Relaxed point defects in AgNa4Cl5 (I4/m)

Each is one defect in a periodic cell, named by the atoms that it adds and removes. Nearby atoms may have rearranged, and its site needn't be the most stable one. Unless it was free, the lattice is the bulk crystal's, which may come from another functional.

One interstitial H atom (Ag5Cl25HNa20, charge +1), loosely relaxed in r2SCAN+rVV10:
51
Lattice="-4.3896 -4.3896 -8.3208 0 8.7792 -5.5472 8.7792 0 -5.5472" pbc="T T T"
Ag 4.365 4.351 -19.061
Na 1.724 3.501 -16.601
Cl 4.381 4.381 -16.455
Cl 3.529 -1.87 -13.886
Na 2.612 0.884 -13.853
Na -0.9 2.603 -13.868
Cl 5.256 1.721 -13.842
Cl 1.716 3.501 -13.837
Ag 4.379 4.346 -13.717
Ag -0.004 0 -11.188
Cl 0.906 -2.649 -11.114
Na 3.504 -1.757 -11.069
Cl -2.68 -0.922 -11.118
Cl 6.184 -0.892 -11.08
Cl 2.648 0.846 -11.106
Na -3.49 1.734 -11.054
Na 5.273 1.736 -11.076
Cl -0.897 2.63 -11.106
Na 1.752 3.456 -11.076
Na 7.012 5.234 -11.073
Na -1.761 5.26 -11.056
Cl 0.845 6.163 -11.082
Na 3.498 6.981 -11.065
Cl 6.229 7.909 -11.105
Cl 4.388 4.373 -11.023
Cl -0.023 -0.041 -8.476
Cl -1.88 -3.566 -8.337
Na 0.847 -2.669 -8.333
Cl 3.46 -1.795 -8.285
Na 6.016 -0.975 -8.333
Na -2.644 -0.903 -8.338
Na 2.627 0.848 -8.338
Cl 5.285 1.695 -8.308
Na -0.91 2.61 -8.339
Na 7.818 2.73 -8.331
Cl 1.753 3.438 -8.306
Ag 4.379 4.362 -8.3
Cl -1.736 5.265 -8.283
Cl 7.012 5.299 -8.305
Na 0.933 5.985 -8.334
Cl 3.473 7.03 -8.312
Ag -0.015 -0.017 -5.827
Na 5.247 1.744 -5.563
Na 1.75 3.491 -5.552
Cl 4.372 4.362 -5.572
Cl 0.829 6.208 -5.555
Cl 2.579 0.83 -5.532
Cl -0.863 2.569 -5.529
Cl -0.025 -0.059 -2.865
Na 2.733 0.912 -2.784
H -0.023 -0.051 -1.467

One interstitial H atom (Ag5Cl25HNa20, charge -1), loosely relaxed in r2SCAN+rVV10:
51
Lattice="-4.3896 -4.3896 -8.3208 0 8.7792 -5.5472 8.7792 0 -5.5472" pbc="T T T"
Ag 4.45 4.456 -19.043
Na 1.724 3.454 -16.691
Cl 4.362 4.361 -16.543
Cl 3.354 -1.647 -13.885
Na 2.601 0.892 -13.886
Cl 5.251 1.754 -13.913
Na -0.917 2.647 -13.871
Cl 1.768 3.441 -13.95
Ag 4.369 4.4 -13.769
Cl 5.685 -0.921 -11.275
Cl 1.212 5.795 -11.247
Cl 0.786 -2.694 -11.107
Na 3.292 -1.835 -11.119
Cl -2.656 -0.882 -11.115
Ag -0.064 0.012 -11.06
Cl 2.551 0.814 -11.091
Na 5.28 1.694 -11.14
Na -3.499 1.766 -11.125
Cl -0.909 2.653 -11.107
Na 1.815 3.322 -11.112
Cl 4.484 4.299 -11.069
Na 7.061 5.29 -11.122
Na -1.521 5.618 -11.06
Na 3.549 6.981 -11.126
Cl 6.075 7.863 -11.106
Na 6.357 -0.859 -8.527
Na 0.809 6.334 -8.512
Cl 3.558 -1.756 -8.352
Na -2.694 -0.926 -8.355
Cl 5.257 1.714 -8.364
Na -0.897 2.611 -8.353
Cl 7.022 5.246 -8.352
Na 0.96 -2.633 -8.327
Cl -0.021 -0.013 -8.289
Na 2.609 0.845 -8.316
Na 7.861 2.606 -8.309
Cl 1.747 3.481 -8.323
Ag 4.348 4.372 -8.318
Cl -1.769 5.215 -8.314
Cl 3.485 7.018 -8.329
Cl -1.591 -3.456 -8.241
Na 5.246 1.73 -5.588
Cl -0.856 2.603 -5.562
Na 1.772 3.483 -5.575
Cl 4.366 4.385 -5.562
Cl 0.908 6.056 -5.553
Cl 2.619 0.87 -5.547
Ag -0.057 0.047 -5.372
H -0.594 -1.246 -4.435
Na 2.592 0.867 -2.733
Cl 0.087 0.172 -2.123

One interstitial H atom (Ag5Cl25HNa20, atomic moments summing to 0.7 μB), loosely relaxed in r2SCAN+rVV10:
51
Lattice="-4.3896 -4.3896 -8.3208 0 8.7792 -5.5472 8.7792 0 -5.5472" pbc="T T T"
Ag 4.373 4.356 -19.023
Na 1.704 3.457 -16.613
Cl 4.375 4.358 -16.528
Na 2.613 0.896 -13.857
Cl 5.265 1.742 -13.855
Na -0.915 2.606 -13.85
Cl 1.748 3.485 -13.858
Cl 3.465 -1.705 -13.848
Ag 4.381 4.369 -13.721
Ag -0.016 -0.027 -11.159
Cl 0.867 -2.665 -11.091
Na 3.458 -1.758 -11.078
Cl -2.651 -0.933 -11.079
Cl 6.062 -0.93 -11.122
Cl 2.617 0.871 -11.081
Na -3.504 1.691 -11.064
Na 5.282 1.722 -11.082
Cl -0.904 2.611 -11.083
Na 1.747 3.467 -11.083
Na -1.733 5.279 -11.072
Na 7.012 5.277 -11.082
Cl 0.895 6.061 -11.109
Na 3.456 6.994 -11.076
Cl 6.052 7.85 -11.052
Cl 4.378 4.359 -11.033
Cl -0.01 -0.018 -8.383
Cl -1.692 -3.516 -8.288
Na 0.905 -2.663 -8.315
Cl 3.507 -1.781 -8.313
Na -2.664 -0.936 -8.319
Na 6.153 -0.904 -8.314
Na 2.641 0.875 -8.321
Cl 5.281 1.716 -8.321
Na -0.901 2.631 -8.323
Na 7.88 2.597 -8.331
Cl 1.738 3.484 -8.316
Ag 4.378 4.364 -8.292
Cl 7.018 5.25 -8.308
Cl -1.767 5.268 -8.311
Na 0.872 6.13 -8.305
Cl 3.467 7.011 -8.291
Ag -0.013 -0.018 -5.819
Cl 2.687 0.868 -5.58
Cl -0.918 2.669 -5.582
Cl 4.377 4.37 -5.556
Na 5.285 1.736 -5.55
Na 1.746 3.432 -5.545
Cl 0.895 6.037 -5.5
Cl -0.011 -0.024 -3.267
Na 2.608 0.855 -2.776
H -0.025 -0.044 -1.288
